Relaxed surfaces of Na2AuBi (Cmcm)

Miller indices refer to the conventional cell with roughly a = 9.4 Å, b = 7.7 Å, c = 5.8 Å. A slab's termination, or an adsorbate's site, needn't be the most stable one. Unless it was free, the lattice is the bulk crystal's, which may come from another functional.

A (100) slab (6 Au, 6 Bi and 12 Na atoms), relaxed in r2SCAN:
24
Lattice="5.8824 0 0 0 7.6808 0 0 0 27.6428" pbc="T T F"
Na 1.471 2.147 7.639
Na 4.412 5.533 7.639
Bi 4.412 2.352 9.028
Bi 1.471 5.329 9.028
Au 0 0 9.256
Au 2.941 0 9.256
Na 1.471 2.634 10.875
Na 4.412 5.047 10.875
Na 4.412 1.309 12.093
Na 1.471 6.372 12.093
Bi 1.471 1.484 13.821
Au 0 3.84 13.821
Au 2.941 3.84 13.821
Bi 4.412 6.197 13.821
Na 4.412 1.309 15.55
Na 1.471 6.372 15.55
Na 1.471 2.634 16.767
Na 4.412 5.047 16.767
Au 0 0 18.387
Au 2.941 0 18.387
Bi 4.412 2.352 18.615
Bi 1.471 5.329 18.615
Na 1.471 2.147 20.004
Na 4.412 5.533 20.004

A (110) slab (6 Au, 6 Bi and 12 Na atoms), relaxed in r2SCAN:
24
Lattice="5.8824 0 0 0 6.0857 0 0 0 32.6402" pbc="T T F"
Na 4.412 5.905 8.134
Bi 4.412 2.804 8.486
Na 1.471 3.823 9.454
Au 2.978 1.393 10.462
Au 5.845 1.393 10.462
Na 4.412 4.321 11.301
Bi 1.471 5.857 12.113
Na 1.471 2.749 13.316
Na 4.412 0.977 13.378
Bi 4.412 3.978 14.512
Na 1.471 5.414 15.4
Au 0 2.477 16.32
Au 2.941 2.477 16.32
Na 4.412 5.626 17.24
Bi 1.471 0.977 18.128
Na 4.412 2.206 19.324
Na 1.471 3.978 19.262
Bi 4.412 5.184 20.527
Na 1.471 0.634 21.339
Au 0.037 3.562 22.178
Au 2.904 3.562 22.178
Na 4.412 1.132 23.186
Bi 1.471 2.151 24.155
Na 1.471 5.135 24.507

A (310) slab (8 Au, 8 Bi and 16 Na atoms), relaxed in r2SCAN:
32
Lattice="5.8824 0 0 0 12.4509 0 0 0 28.5815" pbc="T T F"
Na 1.471 9.841 7.775
Bi 4.412 11.059 8.928
Na 4.412 6.327 9.403
Au 2.992 8.951 10.127
Au 5.831 8.951 10.127
Na 1.471 3.323 10.614
Na 1.471 11.758 10.556
Bi 1.471 6.722 10.763
Bi 4.412 3.932 11.85
Na 4.412 11.396 12.164
Na 4.412 7.12 12.606
Au 2.95 1.811 12.894
Au 5.874 1.811 12.894
Na 1.471 8.855 13.172
Na 1.471 4.915 13.517
Bi 1.471 12.075 13.754
Bi 4.412 9.353 14.828
Na 4.412 4.061 15.065
Na 4.412 0.121 15.41
Au 0.008 7.165 15.687
Au 2.933 7.165 15.687
Na 1.471 1.856 15.975
Na 1.471 10.032 16.418
Bi 1.471 5.044 16.731
Bi 4.412 2.254 17.818
Na 4.412 5.653 17.968
Na 4.412 9.669 18.026
Au 0.051 0.025 18.454
Au 2.89 0.025 18.454
Na 1.471 2.649 19.178
Bi 1.471 10.369 19.654
Na 4.412 11.586 20.807

A (530) slab (14 Au, 14 Bi and 28 Na atoms), relaxed in r2SCAN with the first 36 atoms held:
56
Lattice="5.8824 0 0 0 23.86 0 0 0 29.6277" pbc="T T F"
Na 1.471 8.332 11.651
Au 0 5.316 11.774
Au 2.941 5.316 11.774
Na 4.412 2.3 11.898
Bi 4.412 13.104 11.897
Na 1.471 18.111 11.969
Na 4.412 22.274 13.099
Bi 1.471 3.421 13.172
Na 1.471 14.225 13.17
Au 0 11.209 13.294
Au 2.941 11.209 13.294
Na 4.412 8.193 13.418
Bi 4.412 18.997 13.416
Na 1.471 0.144 13.489
Na 4.412 4.307 14.619
Bi 1.471 9.314 14.692
Na 1.471 20.118 14.69
Au 0 17.102 14.814
Au 2.941 17.102 14.814
Bi 4.412 1.029 14.936
Na 4.412 14.086 14.938
Na 1.471 6.037 15.009
Na 4.412 10.2 16.139
Na 1.471 2.15 16.21
Bi 1.471 15.207 16.211
Au 0 22.995 16.334
Au 2.941 22.995 16.334
Bi 4.412 6.922 16.456
Na 1.471 11.929 16.528
Na 4.412 19.979 16.457
Na 1.471 8.043 17.73
Na 4.412 16.093 17.659
Bi 1.471 21.1 17.731
Au 0 5.028 17.853
Au 2.941 5.028 17.853
Na 4.412 2.012 17.977
Na 1.471 23.711 7.873
Bi 4.412 1.293 8.752
Na 1.471 5.952 9.251
Na 1.471 2.277 10.21
Bi 4.412 7.175 10.283
Na 4.412 20.623 10.34
Au 2.989 23.357 10.369
Au 5.835 23.357 10.369
Na 1.471 11.931 10.785
Bi 1.471 21.378 11.577
Bi 4.412 12.825 18.051
Na 4.412 22.273 18.843
Bi 1.471 3.169 19.344
Au 0.048 10.846 19.258
Au 2.893 10.846 19.258
Na 1.471 13.58 19.287
Na 4.412 8.067 19.418
Na 4.412 4.392 20.377
Bi 1.471 9.051 20.876
Na 4.412 10.493 21.755
